Relaxed point defects in Ti3N2 (R-3c)

Each is one defect in a periodic cell, named by the atoms that it adds and removes. Nearby atoms may have rearranged, and its site needn't be the most stable one. Unless it was free, the lattice is the bulk crystal's, which may come from another functional.

One N vacancy (N31Ti48), relaxed in r2SCAN:
79
Lattice="5.1705 8.9555 0 0 -17.9111 0 0 -29.8518 -9.6089" pbc="T T T"
N 0.001 -44.778 -9.504
N 2.585 -40.299 -9.504
N 0 -35.822 -9.506
N 2.584 -31.345 -9.504
Ti 0.839 -40.344 -8.408
Ti 0.917 -37.314 -8.409
Ti 3.424 -35.864 -8.41
Ti 0.834 -34.282 -8.409
Ti 3.496 -32.834 -8.408
Ti 0.826 -31.387 -8.407
Ti 3.423 -29.811 -8.41
Ti 0.916 -28.369 -8.407
Ti 3.42 -26.914 -8.409
Ti 0.835 -25.333 -8.408
Ti 3.495 -23.881 -8.41
Ti 3.428 -20.845 -8.407
N 0.007 -38.807 -7.313
N 2.581 -34.324 -7.313
N 2.582 -25.38 -7.313
N 0 -29.852 -7.224
N 0.005 -32.84 -7.106
N 2.585 -28.354 -7.106
N 0 -23.881 -7.106
N 2.581 -19.406 -7.106
Ti 1.741 -32.877 -5.992
Ti 1.716 -29.854 -6.041
Ti 4.343 -28.404 -6.011
Ti 1.749 -26.831 -5.992
Ti 4.253 -25.381 -6.011
Ti 1.748 -23.93 -6.007
Ti 4.311 -22.381 -6.041
Ti 1.68 -20.892 -5.992
Ti 4.314 -19.41 -6.041
Ti 1.745 -17.859 -6.011
Ti 4.254 -16.415 -6.007
Ti 4.339 -13.387 -6.007
N 2.59 -22.388 -4.91
N 0 -17.911 -4.906
N 5.168 -17.915 -4.91
N 2.582 -13.429 -4.91
N 2.591 -25.368 -4.702
N 2.588 -16.426 -4.702
N 5.162 -11.939 -4.702
Ti 0.842 -25.419 -3.611
Ti 0.91 -22.384 -3.611
Ti 3.379 -20.939 -3.585
Ti 0.833 -19.362 -3.601
Ti 3.505 -17.927 -3.617
Ti 0.84 -16.465 -3.601
Ti 3.418 -14.887 -3.611
Ti 0.933 -13.471 -3.585
Ti 3.404 -11.983 -3.617
Ti 0.859 -10.368 -3.585
Ti 3.498 -8.951 -3.601
Ti 3.431 -5.912 -3.617
N 0 -23.881 -2.51
N 2.581 -19.4 -2.498
N 2.591 -10.446 -2.498
N 5.17 -5.976 -2.498
N 0 -17.911 -2.296
N 2.588 -13.434 -2.303
N 2.583 -4.48 -2.303
N 5.17 0.003 -2.303
Ti 1.748 -17.96 -1.198
Ti 1.677 -14.928 -1.199
Ti 4.334 -13.481 -1.205
Ti 1.747 -11.893 -1.203
Ti 4.254 -10.445 -1.198
Ti 1.749 -8.995 -1.199
Ti 4.339 -7.417 -1.198
Ti 1.67 -5.969 -1.205
Ti 4.338 -4.522 -1.203
Ti 1.745 -2.944 -1.199
Ti 4.255 -1.496 -1.203
Ti 4.337 1.538 -1.205
N 0 -11.941 -0.106
N 2.588 -7.459 -0.101
N 2.587 1.489 -0.101
N 5.166 5.971 -0.101
